Relaxed structures: Pnma La2TiO5(100) on P4/nmm BiOBr(001)

1 cell of La2TiO5(100) on 3 of BiOBr(001), with [010] along [100]; the film is strained by +3.5% and +0.2% in the plane and −2.0% along its normal. The learned potential PET-MAD placed the film on the substrate, for up to three pairs of terminations. DFT then relaxed up to 6 Å on each side of the interface, with the rest of the substrate held and the rest of the film rigid, and the same atoms of each slab alone.

The interface (18 Bi, 18 Br, 16 La, 58 O and 8 Ti atoms), relaxed in r2SCAN+rVV10:
118
Lattice="3.9257 0 0 0 11.7771 0 0 0 57.6" pbc="T T F"
Br 1.959 0.004 6.681
Br 1.959 3.93 6.681
Br 1.959 7.856 6.681
Bi 3.92 1.962 8.275
Bi 3.92 5.888 8.275
Bi 3.92 9.814 8.275
O 3.923 0.003 9.516
O 1.96 1.964 9.516
O 3.923 3.929 9.516
O 1.96 5.89 9.516
O 3.923 7.854 9.516
O 1.96 9.815 9.516
Bi 1.96 0.003 10.762
Bi 1.96 3.929 10.762
Bi 1.96 7.854 10.762
Br 0 1.963 12.302
Br 0 5.889 12.302
Br 0 9.814 12.302
Br 1.963 0 14.855
Br 1.963 3.926 14.855
Br 1.963 7.851 14.855
Bi 0 1.963 16.403
Bi 0 5.889 16.403
Bi 0 9.814 16.403
O 0 0 17.652
O 1.963 1.963 17.652
O 0 3.926 17.652
O 1.963 5.889 17.652
O 0 7.851 17.652
O 1.963 9.814 17.652
Bi 1.963 0 18.901
Bi 1.963 3.926 18.901
Bi 1.963 7.851 18.901
Br 0 1.963 20.448
Br 0 5.889 20.448
Br 0 9.814 20.448
Br 1.963 0 23.002
Br 1.963 3.926 23.002
Br 1.963 7.851 23.002
Bi 3.925 5.911 24.406
Bi 3.924 1.874 24.587
Bi 3.925 9.823 24.688
O 3.924 3.939 25.667
O 1.963 5.907 25.674
O 1.962 1.93 25.826
O 3.924 7.813 25.805
O 1.963 9.78 25.913
O 3.925 11.76 25.938
Bi 1.962 4 26.857
Bi 1.962 7.726 27.055
Bi 1.962 11.758 27.242
Br 3.925 2.195 28.514
Br 3.925 5.755 28.511
Br 3.925 9.665 28.56
O 1.962 0.09 29.853
O 1.962 7.56 30.202
La 1.962 2.033 30.984
La 1.961 9.925 31.113
Ti 1.963 6.553 31.621
O 1.961 4.526 31.911
O 3.925 2.01 32.248
O 3.924 6.406 32.193
O 3.924 10.27 32.441
O 1.962 0.303 32.755
O 1.961 8.046 32.764
Ti 3.923 0.29 33.132
La 3.925 4.308 33.446
La 3.924 8.151 34.052
O 3.924 0.573 34.864
O 1.961 3.616 34.916
O 3.924 6.047 35.164
O 1.961 8.861 35.349
La 1.962 1.523 36.136
La 1.96 5.494 36.568
Ti 1.962 9.231 37.084
O 3.924 1.673 37.517
O 1.962 11.076 37.489
O 3.925 9.267 37.576
O 1.962 3.381 37.94
O 3.925 5.191 38.031
O 1.961 7.563 38.004
Ti 3.924 3.344 38.433
La 3.924 11.382 38.949
La 3.924 7.408 39.385
O 3.925 2.972 40.167
O 1.961 0.167 40.367
O 3.925 9.514 40.54
O 1.962 6.717 40.742
La 1.961 2.274 41.522
La 1.963 10.081 41.957
Ti 1.962 6.343 42.476
O 3.925 2.122 42.9
O 1.961 4.496 42.872
O 3.924 6.306 42.97
O 1.961 0.417 43.327
O 1.962 8.01 43.395
O 3.924 10.384 43.423
Ti 0 0.454 43.822
La 3.924 4.19 44.337
La 3.924 8.166 44.773
O 3.924 0.828 45.556
O 1.962 3.629 45.758
O 0.006 6.076 45.935
O 1.939 9.047 46.088
La 1.978 1.556 46.97
La 1.976 5.413 47.404
Ti 1.926 9.317 47.813
O 3.862 9.317 48.202
O 0.026 1.536 48.361
O 1.953 11.133 48.415
O 1.989 3.377 48.638
O 1.954 7.586 48.674
O 0.029 5.331 48.956
Ti 0.025 3.296 49.297
La 0.037 11.309 49.741
La 0.035 7.582 49.949
O 1.023 9.473 50.68
O 0.029 2.837 50.882

The strained slab of Pnma La2TiO5(100) alone (16 La, 40 O and 8 Ti atoms), relaxed in r2SCAN+rVV10:
64
Lattice="3.9257 0 0 0 11.7771 0 0 0 34.56" pbc="T T F"
O 2.67 0.072 6.921
O 1.992 7.542 7.022
La 1.972 1.934 7.778
La 1.98 9.905 7.923
Ti 1.985 6.542 8.427
O 1.978 4.487 8.681
O 3.908 1.992 9.037
O 0.013 6.388 8.999
O 3.918 10.226 9.262
O 1.918 0.285 9.586
O 1.974 8.05 9.56
Ti 3.879 0.259 9.93
La 0.007 4.279 10.234
La 0.007 8.129 10.858
O 3.902 0.548 11.66
O 1.965 3.591 11.708
O 0 6.02 11.961
O 1.961 8.842 12.146
La 1.962 1.504 12.933
La 1.96 5.475 13.364
Ti 1.962 9.212 13.881
O 3.924 1.654 14.314
O 1.962 11.057 14.286
O 3.925 9.248 14.373
O 1.962 3.362 14.737
O 3.925 5.172 14.828
O 1.961 7.544 14.8
Ti 3.924 3.325 15.23
La 3.924 11.363 15.745
La 3.924 7.39 16.181
O 3.925 2.953 16.964
O 1.961 0.148 17.164
O 3.925 9.496 17.337
O 1.962 6.698 17.538
La 1.961 2.255 18.319
La 1.963 10.062 18.754
Ti 1.962 6.324 19.272
O 3.925 2.103 19.697
O 1.96 4.477 19.669
O 3.924 6.287 19.767
O 1.961 0.398 20.124
O 1.961 7.992 20.192
O 3.924 10.366 20.22
Ti 0 0.435 20.618
La 3.924 4.172 21.134
La 3.924 8.147 21.57
O 3.924 0.809 22.353
O 1.962 3.61 22.554
O 0.006 6.058 22.732
O 1.939 9.028 22.885
La 1.978 1.537 23.767
La 1.976 5.394 24.201
Ti 1.926 9.298 24.61
O 3.862 9.298 24.999
O 0.026 1.518 25.158
O 1.953 11.114 25.212
O 1.989 3.358 25.435
O 1.954 7.567 25.471
O 0.029 5.312 25.753
Ti 0.025 3.277 26.093
La 0.037 11.29 26.538
La 0.035 7.563 26.746
O 1.023 9.454 27.476
O 0.029 2.819 27.679
